Relaxed crystal structures

Mn4Co5Zn (P4/mmm), relaxed in r2SCAN:
{"group": "P4/mmm", "cell": {"a": 2.859, "c": 14.074}, "sites": [["Mn", "2g", 0, 0, 0.1002], ["Mn", "2g", 0, 0, 0.3006], ["Co", "1c", 0.5, 0.5, 0], ["Co", "2h", 0.5, 0.5, 0.1999], ["Co", "2h", 0.5, 0.5, 0.3978], ["Zn", "1b", 0, 0, 0.5]]}

MnCo3 (Pmmn), relaxed in r2SCAN:
{"group": "Pmmn", "origin": 2, "cell": {"a": 4.146, "b": 4.825, "c": 4.653}, "sites": [["Mn", "2a", 0.25, 0.25, 0.1247], ["Co", "2b", 0.25, 0.75, 0.1571], ["Co", "4e", 0.25, -0.011, 0.6332]]}
